Relaxed structures: P-6m2 TaN(11-20) on I4/mcm Nb5Si3(100)

7 cells of TaN(11-20) on 2 of Nb5Si3(100), with [1-100] along [001]; the film is strained by −0.5% and −0.5% in the plane and +0.3% along its normal. The learned potential PET-MAD placed the film on the substrate, for up to three pairs of terminations. DFT then relaxed up to 6 Å on each side of the interface, with the rest of the substrate held and the rest of the film rigid, and the same atoms of each slab alone.

The interface (56 N, 60 Nb, 36 Si and 56 Ta atoms), relaxed in r2SCAN+rVV10:
208
Lattice="5.0515 0 0 0 20.0617 0 0 0 40.32" pbc="T T F"
Si 5.049 1.534 7.261
Si 2.522 8.493 7.258
Si 5.049 11.565 7.261
Si 2.522 18.524 7.258
Nb 0 4.095 7.865
Nb 2.521 5.937 7.862
Nb 0 14.126 7.865
Nb 2.521 15.968 7.862
Nb 2.526 0.841 8.288
Nb 0.003 9.186 8.292
Nb 2.526 10.871 8.288
Nb 0.003 19.217 8.292
Si 2.526 3.43 8.828
Si 5.046 6.596 8.824
Si 2.526 13.461 8.828
Si 5.046 16.627 8.824
Nb 0.004 2.236 9.799
Nb 2.523 7.793 9.798
Nb 0.004 12.267 9.799
Nb 2.523 17.824 9.798
Si 1.264 0 10.476
Si 3.789 -0.001 10.474
Nb 1.262 5.017 10.536
Nb 3.787 5.015 10.539
Si 1.264 10.03 10.476
Si 3.789 10.03 10.474
Nb 1.262 15.048 10.536
Nb 3.787 15.046 10.539
Nb 2.529 2.214 11.289
Nb 5.05 7.817 11.285
Nb 2.529 12.245 11.289
Nb 5.05 17.848 11.285
Si 0.003 3.367 12.176
Si 2.524 6.663 12.176
Si 0.003 13.398 12.176
Si 2.524 16.694 12.176
Nb 0 0.765 12.701
Nb 2.526 9.265 12.701
Nb 0 10.796 12.701
Nb 2.526 19.296 12.701
Nb 2.526 4.25 13.323
Nb 0 5.781 13.323
Nb 2.526 14.281 13.323
Nb 0 15.812 13.323
Si 2.526 1.65 13.87
Si 0 8.381 13.87
Si 2.526 11.681 13.87
Si 0 18.411 13.87
Nb 0 2.819 14.754
Nb 2.526 7.212 14.754
Nb 0 12.85 14.754
Nb 2.526 17.243 14.754
Nb 1.263 0 15.52
Nb 3.789 0 15.52
Si 1.263 5.015 15.52
Si 3.789 5.015 15.52
Nb 1.263 10.031 15.52
Nb 3.789 10.031 15.52
Si 1.263 15.046 15.52
Si 3.789 15.046 15.52
Nb 2.536 2.825 16.308
Nb 5.037 7.2 16.317
Nb 2.525 12.845 16.261
Nb 0.008 17.246 16.305
Si 0.005 1.64 17.159
Si 2.513 8.389 17.154
Si 0.004 11.675 17.169
Si 2.509 18.433 17.197
Nb 5.023 4.26 17.698
Nb 2.534 5.797 17.7
Nb 5.031 14.276 17.706
Nb 2.557 15.864 17.716
Nb 2.521 10.809 18.311
Nb 2.504 0.769 18.365
Nb 5.036 9.253 18.352
Nb 5.01 19.266 18.353
Si 2.43 13.48 18.795
Si 2.309 3.419 18.917
Si 0.162 6.65 18.985
Si 0.172 16.683 18.975
Nb 4.758 2.294 19.675
Nb 2.688 7.785 19.698
Nb 4.873 12.182 19.748
Nb 2.706 17.886 19.811
Nb 3.783 4.994 20.381
Nb 3.809 15.017 20.416
Si 1.256 20.028 20.433
Si 1.252 10.011 20.468
Si 3.784 9.926 20.642
Si 3.871 0.113 20.659
Nb 2.297 12.226 20.974
Nb 1.278 15.018 21.011
Nb 1.186 5.06 21.146
Nb 1.752 2.277 21.241
Nb 0.512 7.796 21.451
Nb 0.387 17.841 21.454
N 1.66 6.442 22.949
Ta 3.269 7.88 22.933
Ta 3.315 16.469 22.925
Ta 3.582 2.149 22.985
N 1.84 3.62 23.001
Ta 3.394 5.04 23.023
Ta 3.397 13.664 23.02
Ta 3.291 19.323 22.978
N 1.889 0.842 23.073
N 1.696 9.243 23.071
Ta 3.343 10.728 23.067
N 1.86 12.174 23.112
N 1.768 15.028 23.084
N 1.719 17.916 23.09
N 4.301 0.701 24.406
Ta 0.974 2.167 24.379
N 4.316 3.598 24.421
Ta 0.885 5.024 24.386
N 4.223 6.467 24.434
Ta 0.839 7.874 24.421
N 4.228 9.299 24.445
Ta 0.897 10.74 24.411
N 4.291 12.17 24.413
Ta 0.91 13.613 24.384
N 4.251 15.083 24.417
Ta 0.855 16.491 24.379
N 4.219 17.933 24.434
Ta 0.869 19.36 24.384
N 1.735 0.729 25.89
Ta 3.45 2.156 25.894
N 1.745 3.591 25.89
Ta 3.417 5.022 25.903
N 1.712 6.447 25.894
Ta 3.395 7.881 25.909
N 1.706 9.311 25.908
Ta 3.407 10.747 25.917
N 1.721 12.183 25.902
Ta 3.411 13.622 25.903
N 1.713 15.053 25.893
Ta 3.398 16.493 25.891
N 1.706 17.924 25.887
Ta 3.408 19.352 25.896
N 4.259 0.726 27.365
Ta 0.898 2.156 27.355
N 4.261 3.588 27.367
Ta 0.887 5.019 27.358
N 4.248 6.451 27.371
Ta 0.878 7.884 27.364
N 4.246 9.316 27.374
Ta 0.88 10.752 27.364
N 4.252 12.189 27.369
Ta 0.883 13.621 27.356
N 4.248 15.055 27.365
Ta 0.879 16.488 27.352
N 4.246 17.92 27.367
Ta 0.884 19.354 27.352
N 1.73 0.722 28.835
Ta 3.405 2.157 28.84
N 1.73 3.588 28.835
Ta 3.405 5.022 28.84
N 1.73 6.454 28.835
Ta 3.405 7.888 28.84
N 1.73 9.32 28.835
Ta 3.405 10.754 28.84
N 1.73 12.186 28.835
Ta 3.405 13.62 28.84
N 1.73 15.052 28.835
Ta 3.405 16.486 28.84
N 1.73 17.918 28.835
Ta 3.405 19.352 28.84
N 4.245 0.722 30.279
Ta 0.878 2.155 30.297
N 4.245 3.588 30.279
Ta 0.878 5.021 30.297
N 4.245 6.453 30.279
Ta 0.878 7.887 30.297
N 4.245 9.319 30.279
Ta 0.878 10.753 30.297
N 4.245 12.185 30.279
Ta 0.878 13.619 30.297
N 4.245 15.051 30.279
Ta 0.878 16.485 30.297
N 4.245 17.917 30.279
Ta 0.878 19.351 30.297
N 1.724 0.721 31.791
Ta 3.419 2.158 31.811
N 1.724 3.587 31.791
Ta 3.419 5.024 31.811
N 1.724 6.453 31.791
Ta 3.419 7.89 31.811
N 1.724 9.319 31.791
Ta 3.419 10.755 31.811
N 1.724 12.185 31.791
Ta 3.419 13.621 31.811
N 1.724 15.051 31.791
Ta 3.419 16.487 31.811
N 1.724 17.917 31.791
Ta 3.419 19.353 31.811
N 4.334 0.723 33.098
Ta 0.762 2.158 33.149
N 4.334 3.589 33.098
Ta 0.762 5.023 33.149
N 4.334 6.455 33.098
Ta 0.762 7.889 33.149
N 4.334 9.321 33.098
Ta 0.762 10.755 33.149
N 4.334 12.187 33.098
Ta 0.762 13.621 33.149
N 4.334 15.053 33.098
Ta 0.762 16.487 33.149
N 4.334 17.919 33.098
Ta 0.762 19.353 33.149

The strained slab of P-6m2 TaN(11-20) alone (56 N and 56 Ta atoms), relaxed in r2SCAN+rVV10:
112
Lattice="5.0515 0 0 0 20.0617 0 0 0 24" pbc="T T F"
Ta 3.28 2.219 6.933
Ta 3.28 5.085 6.933
Ta 3.28 7.951 6.933
Ta 3.28 10.817 6.933
Ta 3.28 13.682 6.933
Ta 3.28 16.549 6.933
Ta 3.28 19.414 6.933
N 1.814 0.786 7.005
N 1.814 3.651 7.005
N 1.814 6.518 7.005
N 1.814 9.383 7.005
N 1.814 12.249 7.005
N 1.814 15.115 7.005
N 1.814 17.981 7.005
N 4.242 0.786 8.299
Ta 0.868 2.219 8.296
N 4.242 3.651 8.299
Ta 0.868 5.084 8.296
N 4.242 6.518 8.299
Ta 0.868 7.95 8.296
N 4.242 9.383 8.299
Ta 0.868 10.816 8.296
N 4.242 12.249 8.299
Ta 0.868 13.682 8.296
N 4.242 15.115 8.299
Ta 0.868 16.548 8.296
N 4.242 17.981 8.299
Ta 0.868 19.414 8.296
N 1.686 0.785 9.801
Ta 3.382 2.219 9.793
N 1.686 3.651 9.801
Ta 3.382 5.085 9.793
N 1.686 6.517 9.801
Ta 3.382 7.95 9.793
N 1.686 9.383 9.801
Ta 3.382 10.816 9.793
N 1.686 12.249 9.801
Ta 3.382 13.682 9.793
N 1.686 15.115 9.801
Ta 3.382 16.548 9.793
N 1.686 17.981 9.801
Ta 3.382 19.414 9.793
N 4.22 0.786 11.267
Ta 0.85 2.219 11.257
N 4.22 3.652 11.267
Ta 0.85 5.084 11.257
N 4.22 6.518 11.267
Ta 0.85 7.95 11.257
N 4.22 9.384 11.267
Ta 0.85 10.816 11.257
N 4.22 12.249 11.267
Ta 0.85 13.682 11.257
N 4.22 15.115 11.267
Ta 0.85 16.548 11.257
N 4.22 17.981 11.267
Ta 0.85 19.414 11.257
N 1.699 0.785 12.733
Ta 3.374 2.219 12.738
N 1.699 3.651 12.733
Ta 3.374 5.085 12.738
N 1.699 6.516 12.733
Ta 3.374 7.951 12.738
N 1.699 9.382 12.733
Ta 3.374 10.817 12.738
N 1.699 12.248 12.733
Ta 3.374 13.683 12.738
N 1.699 15.114 12.733
Ta 3.374 16.549 12.738
N 1.699 17.98 12.733
Ta 3.374 19.415 12.738
N 4.214 0.784 14.176
Ta 0.847 2.218 14.195
N 4.214 3.65 14.176
Ta 0.847 5.084 14.195
N 4.214 6.516 14.176
Ta 0.847 7.95 14.195
N 4.214 9.382 14.176
Ta 0.847 10.816 14.195
N 4.214 12.248 14.176
Ta 0.847 13.682 14.195
N 4.214 15.114 14.176
Ta 0.847 16.548 14.195
N 4.214 17.98 14.176
Ta 0.847 19.414 14.195
N 1.693 0.784 15.689
Ta 3.388 2.22 15.709
N 1.693 3.65 15.689
Ta 3.388 5.086 15.709
N 1.693 6.516 15.689
Ta 3.388 7.952 15.709
N 1.693 9.382 15.689
Ta 3.388 10.818 15.709
N 1.693 12.248 15.689
Ta 3.388 13.684 15.709
N 1.693 15.114 15.689
Ta 3.388 16.55 15.709
N 1.693 17.98 15.689
Ta 3.388 19.416 15.709
N 4.303 0.786 16.995
Ta 0.731 2.22 17.047
N 4.303 3.652 16.995
Ta 0.731 5.086 17.047
N 4.303 6.518 16.995
Ta 0.731 7.952 17.047
N 4.303 9.384 16.995
Ta 0.731 10.818 17.047
N 4.303 12.249 16.995
Ta 0.731 13.684 17.047
N 4.303 15.115 16.995
Ta 0.731 16.55 17.047
N 4.303 17.981 16.995
Ta 0.731 19.416 17.047

The interface (56 N, 60 Nb, 36 Si and 56 Ta atoms), relaxed in r2SCAN+rVV10:
208
Lattice="5.0515 0 0 0 20.0617 0 0 0 40.32" pbc="T T F"
Nb 0.005 2.696 7.372
Nb 2.531 7.335 7.371
Nb 0.005 12.727 7.372
Nb 2.531 17.365 7.371
Si 1.268 5.016 7.797
Si 3.795 5.016 7.798
Si 1.268 15.047 7.797
Si 3.795 15.047 7.798
Nb 3.789 0.007 8.021
Nb 1.26 10.026 8.022
Nb 3.789 10.037 8.021
Nb 1.26 20.056 8.022
Nb 2.533 2.828 8.708
Nb 0.007 7.204 8.71
Nb 2.533 12.858 8.708
Nb 0.007 17.235 8.71
Si 0 1.645 9.652
Si 2.53 8.387 9.651
Si 0 11.676 9.652
Si 2.53 18.418 9.651
Nb 0.005 4.263 10.096
Nb 2.53 5.771 10.094
Nb 0.005 14.293 10.096
Nb 2.53 15.801 10.094
Nb 2.525 0.768 10.787
Nb 5.05 9.267 10.787
Nb 2.525 10.799 10.787
Nb 5.05 19.298 10.787
Si 2.525 3.377 11.296
Si 5.05 6.655 11.298
Si 2.525 13.408 11.296
Si 5.05 16.686 11.298
Nb 0 2.197 12.195
Nb 2.526 7.834 12.195
Nb 0 12.227 12.195
Nb 2.526 17.865 12.195
Si 1.263 0 12.96
Si 3.789 0 12.96
Nb 1.263 5.015 12.96
Nb 3.789 5.015 12.96
Si 1.263 10.031 12.96
Si 3.789 10.031 12.96
Nb 1.263 15.046 12.96
Nb 3.789 15.046 12.96
Nb 2.526 2.197 13.726
Nb 0 7.834 13.726
Nb 2.526 12.227 13.726
Nb 0 17.865 13.726
Si 0 3.365 14.61
Si 2.526 6.666 14.61
Si 0 13.396 14.61
Si 2.526 16.697 14.61
Nb 0 0.765 15.157
Nb 2.526 9.265 15.157
Nb 0 10.796 15.157
Nb 2.526 19.296 15.157
Nb 2.526 4.25 15.779
Nb 0 5.781 15.779
Nb 2.526 14.281 15.779
Nb 0 15.812 15.779
Si 2.541 1.633 16.277
Si 2.489 11.641 16.31
Si 5.019 8.362 16.396
Si 0.006 18.378 16.352
Nb 0.025 2.861 17.152
Nb 0.003 12.857 17.179
Nb 2.559 17.258 17.216
Nb 2.516 7.273 17.313
Si 1.262 5.082 17.943
Nb 1.277 20.034 17.925
Nb 3.787 20.046 17.943
Si 3.856 5.069 17.997
Nb 1.168 10.039 18.044
Nb 3.682 10.006 18.049
Si 1.261 15.089 17.987
Si 3.875 15.055 17.976
Nb 2.544 2.872 18.567
Nb 2.504 12.915 18.595
Nb 0.036 17.25 18.896
Nb 0.012 7.236 18.994
Si 0.094 1.685 19.548
Si 4.701 11.758 19.729
Si 2.433 18.415 19.731
Si 2.41 8.482 19.991
Nb 2.561 5.733 20.129
Nb 2.694 15.882 20.067
Nb 0.254 4.215 20.152
Nb 2.619 0.803 20.375
Nb 0.543 14.254 20.545
Nb 2.056 11.204 20.606
Si 3.064 3.224 21.002
Si 3.195 13.539 21.004
Nb 4.972 19.586 21.024
Nb 4.765 9.36 21.167
Si 4.522 17.038 21.532
Si 4.538 6.533 21.552
Ta 2.248 18.591 22.687
Ta 2.185 7.141 22.759
Ta 2.21 15.639 22.802
Ta 2.097 1.403 22.884
Ta 2.06 4.281 22.922
N 0.478 5.745 22.881
Ta 2.217 9.924 22.902
N 0.621 11.309 22.893
N 0.589 14.259 22.861
N 0.632 17.074 22.91
N 0.572 2.85 23.012
N 0.603 8.58 22.967
Ta 2.079 12.778 22.995
N 0.609 19.989 22.965
Ta 4.713 1.383 24.242
Ta 4.715 12.816 24.245
Ta 4.747 15.674 24.247
Ta 4.754 18.563 24.224
N 3.045 19.984 24.249
N 3.038 2.833 24.305
Ta 4.691 4.242 24.286
N 3.022 5.7 24.274
Ta 4.718 7.124 24.283
N 3.071 8.509 24.32
Ta 4.757 9.967 24.271
N 3.055 11.376 24.323
N 3.062 14.258 24.299
N 3.07 17.122 24.255
N 0.505 14.261 25.748
Ta 2.212 15.7 25.747
N 0.525 17.131 25.734
Ta 2.213 18.561 25.728
N 0.506 19.987 25.742
Ta 2.19 1.366 25.764
N 0.492 2.8 25.776
Ta 2.18 4.241 25.787
N 0.494 5.68 25.755
Ta 2.199 7.104 25.762
N 0.516 8.531 25.772
Ta 2.207 9.959 25.791
N 0.507 11.399 25.77
Ta 2.191 12.83 25.796
Ta 4.719 1.364 27.219
N 3.031 2.798 27.235
Ta 4.714 4.234 27.229
N 3.034 5.672 27.237
Ta 4.722 7.101 27.227
N 3.042 8.529 27.242
Ta 4.728 9.965 27.232
N 3.044 11.397 27.244
Ta 4.724 12.834 27.224
N 3.042 14.273 27.233
Ta 4.729 15.7 27.213
N 3.043 17.132 27.219
Ta 4.73 18.561 27.205
N 3.039 19.991 27.221
Ta 2.192 1.369 28.705
N 0.518 2.8 28.7
Ta 2.192 4.235 28.705
N 0.518 5.666 28.7
Ta 2.192 7.101 28.705
N 0.518 8.532 28.7
Ta 2.192 9.966 28.705
N 0.518 11.398 28.7
Ta 2.192 12.832 28.705
N 0.518 14.264 28.7
Ta 2.192 15.698 28.705
N 0.518 17.13 28.7
Ta 2.192 18.564 28.705
N 0.518 19.996 28.7
N 3.033 2.8 30.143
N 3.033 5.666 30.143
N 3.033 8.531 30.143
N 3.033 11.398 30.143
N 3.033 14.263 30.143
N 3.033 17.129 30.143
N 3.033 19.995 30.143
Ta 4.718 1.368 30.162
Ta 4.718 4.234 30.162
Ta 4.718 7.099 30.162
Ta 4.718 9.965 30.162
Ta 4.718 12.831 30.162
Ta 4.718 15.697 30.162
Ta 4.718 18.563 30.162
Ta 2.207 1.37 31.675
N 0.512 2.799 31.656
Ta 2.207 4.236 31.675
N 0.512 5.665 31.656
Ta 2.207 7.102 31.675
N 0.512 8.531 31.656
Ta 2.207 9.968 31.675
N 0.512 11.397 31.656
Ta 2.207 12.833 31.675
N 0.512 14.263 31.656
Ta 2.207 15.7 31.675
N 0.512 17.129 31.656
Ta 2.207 18.565 31.675
N 0.512 19.995 31.656
Ta 4.602 1.37 33.013
N 3.122 2.801 32.962
Ta 4.602 4.236 33.013
N 3.122 5.667 32.962
Ta 4.602 7.101 33.013
N 3.122 8.533 32.962
Ta 4.602 9.967 33.013
N 3.122 11.399 32.962
Ta 4.602 12.833 33.013
N 3.122 14.265 32.962
Ta 4.602 15.699 33.013
N 3.122 17.131 32.962
Ta 4.602 18.565 33.013
N 3.122 19.997 32.962

The interface (56 N, 60 Nb, 36 Si and 56 Ta atoms), relaxed in r2SCAN+rVV10:
208
Lattice="5.0515 0 0 0 20.0617 0 0 0 40.32" pbc="T T F"
Nb 2.522 0.714 7.167
Nb 0 9.311 7.164
Nb 2.522 10.745 7.167
Nb 0 19.342 7.164
Si 2.522 3.23 7.607
Si 5.045 6.802 7.608
Si 2.522 13.261 7.607
Si 5.045 16.833 7.608
Nb 0.002 2.168 8.378
Nb 2.523 7.868 8.375
Nb 0.002 12.199 8.378
Nb 2.523 17.899 8.375
Nb 1.263 5.018 9.146
Nb 3.789 5.014 9.15
Nb 1.263 15.048 9.146
Nb 3.789 15.045 9.15
Si 1.263 0.001 9.257
Si 3.789 0 9.255
Si 1.263 10.031 9.257
Si 3.789 10.03 9.255
Nb 2.529 2.169 10.034
Nb 0 7.864 10.034
Nb 2.529 12.199 10.034
Nb 0 17.895 10.034
Si 0.003 3.369 10.815
Si 2.525 6.664 10.813
Si 0.003 13.4 10.815
Si 2.525 16.695 10.813
Nb 0.001 0.781 11.41
Nb 2.528 9.252 11.409
Nb 0.001 10.812 11.41
Nb 2.528 19.282 11.409
Nb 2.526 4.253 12.001
Nb 0 5.782 12.003
Nb 2.526 14.284 12.001
Nb 0 15.813 12.003
Si 2.526 1.65 12.56
Si 0 8.381 12.56
Si 2.526 11.681 12.56
Si 0 18.411 12.56
Nb 0 2.819 13.445
Nb 2.526 7.212 13.445
Nb 0 12.85 13.445
Nb 2.526 17.243 13.445
Nb 1.263 0 14.21
Nb 3.789 0 14.21
Si 1.263 5.015 14.21
Si 3.789 5.015 14.21
Nb 1.263 10.031 14.21
Nb 3.789 10.031 14.21
Si 1.263 15.046 14.21
Si 3.789 15.046 14.21
Nb 2.526 2.819 14.976
Nb 0 7.212 14.976
Nb 2.526 12.85 14.976
Nb 0 17.243 14.976
Si 0 1.65 15.861
Si 2.526 8.381 15.861
Si 0 11.681 15.861
Si 2.526 18.411 15.861
Nb 0.004 4.24 16.422
Nb 2.53 5.759 16.43
Nb 0 14.284 16.423
Nb 2.527 15.821 16.42
Nb 2.557 0.784 16.983
Nb 5.036 9.241 17.009
Nb 2.549 10.838 17.003
Nb 5.033 19.252 16.97
Si 2.579 3.347 17.634
Si 5.025 6.649 17.618
Si 2.518 13.446 17.642
Si 5.038 16.688 17.634
Nb 0.029 2.171 18.416
Nb 2.523 7.824 18.377
Nb 5.038 12.255 18.458
Nb 2.523 17.807 18.454
Si 1.288 20.01 19.038
Si 1.29 9.992 19.098
Si 3.763 19.98 19.139
Nb 1.305 5.011 19.211
Si 3.735 9.952 19.183
Nb 1.275 15.105 19.328
Nb 3.769 15.099 19.339
Nb 3.832 4.982 19.36
Nb 2.6 12.172 19.995
Nb 2.692 2.174 20.145
Nb 5.02 7.81 20.134
Nb 5.017 17.822 20.178
Si 2.484 6.716 20.732
Si 0.24 3.277 20.808
Nb 0.127 0.738 21.05
Si 0.079 13.443 20.964
Nb 0.058 10.879 21.052
Si 2.496 16.742 21.167
Nb 2.325 19.384 21.324
Nb 2.294 9.153 21.423
Ta 4.26 15.208 22.914
Ta 4.123 3.821 23.039
Ta 4.201 6.719 22.972
Ta 4.33 18.155 23.025
Ta 4.165 12.381 23.148
N 2.701 16.657 23.064
N 2.626 2.424 23.187
N 2.665 5.267 23.21
Ta 4.314 9.559 23.226
N 2.684 13.84 23.206
Ta 4.112 0.96 23.263
N 2.707 8.164 23.278
N 2.699 10.883 23.269
N 2.693 19.523 23.298
Ta 1.794 15.239 24.44
N 0.104 16.669 24.427
Ta 1.69 0.946 24.487
N 0.05 2.43 24.522
Ta 1.736 3.829 24.478
N 0.071 5.253 24.46
Ta 1.775 6.666 24.498
N 0.117 8.058 24.546
Ta 1.755 12.399 24.505
N 0.095 13.843 24.486
Ta 1.772 18.109 24.488
Ta 1.785 9.537 24.563
N 0.08 10.983 24.608
N 0.079 19.54 24.568
Ta 4.257 0.937 26.039
N 2.561 2.375 25.999
Ta 4.268 3.812 25.995
N 2.579 5.243 25.996
Ta 4.288 6.664 25.99
N 2.602 8.092 26.028
N 2.587 10.972 26.039
Ta 4.275 12.406 26.029
N 2.587 13.829 25.994
Ta 4.295 15.262 25.955
N 2.601 16.69 25.967
Ta 4.288 18.119 25.988
N 2.577 19.555 26.01
Ta 4.289 9.529 26.056
Ta 1.756 15.265 27.444
Ta 1.743 0.933 27.464
N 0.058 2.374 27.473
Ta 1.744 3.802 27.46
N 0.064 5.234 27.467
Ta 1.75 6.664 27.465
N 0.073 8.09 27.485
Ta 1.755 9.532 27.488
N 0.07 10.969 27.494
Ta 1.75 12.404 27.471
N 0.069 13.843 27.468
N 0.071 16.691 27.454
Ta 1.755 18.125 27.455
N 0.063 19.557 27.475
Ta 4.272 0.935 28.947
N 2.597 2.366 28.942
Ta 4.272 3.801 28.947
N 2.597 5.232 28.942
Ta 4.272 6.667 28.947
N 2.597 8.098 28.942
Ta 4.272 9.533 28.947
N 2.597 10.964 28.942
Ta 4.272 12.399 28.947
N 2.597 13.83 28.942
Ta 4.272 15.265 28.947
N 2.597 16.696 28.942
Ta 4.272 18.131 28.947
N 2.597 19.562 28.942
Ta 1.745 0.934 30.404
N 0.06 2.366 30.385
Ta 1.745 3.8 30.404
N 0.06 5.232 30.385
Ta 1.745 6.666 30.404
N 0.06 8.098 30.385
Ta 1.745 9.532 30.404
N 0.06 10.964 30.385
Ta 1.745 12.398 30.404
N 0.06 13.83 30.385
Ta 1.745 15.264 30.404
N 0.06 16.696 30.385
Ta 1.745 18.13 30.404
N 0.06 19.562 30.385
Ta 4.286 0.936 31.917
N 2.591 2.366 31.898
Ta 4.286 3.802 31.917
N 2.591 5.232 31.898
Ta 4.286 6.668 31.917
N 2.591 8.098 31.898
Ta 4.286 9.534 31.917
N 2.591 10.964 31.898
Ta 4.286 12.4 31.917
N 2.591 13.83 31.898
Ta 4.286 15.266 31.917
N 2.591 16.696 31.898
Ta 4.286 18.132 31.917
N 2.591 19.562 31.898
N 0.15 2.368 33.204
N 0.15 5.234 33.204
N 0.15 8.1 33.204
N 0.15 10.966 33.204
N 0.15 13.831 33.204
N 0.15 16.697 33.204
N 0.15 19.563 33.204
Ta 1.629 0.936 33.255
Ta 1.629 3.802 33.255
Ta 1.629 6.668 33.255
Ta 1.629 9.534 33.255
Ta 1.629 12.4 33.255
Ta 1.629 15.266 33.255
Ta 1.629 18.132 33.255
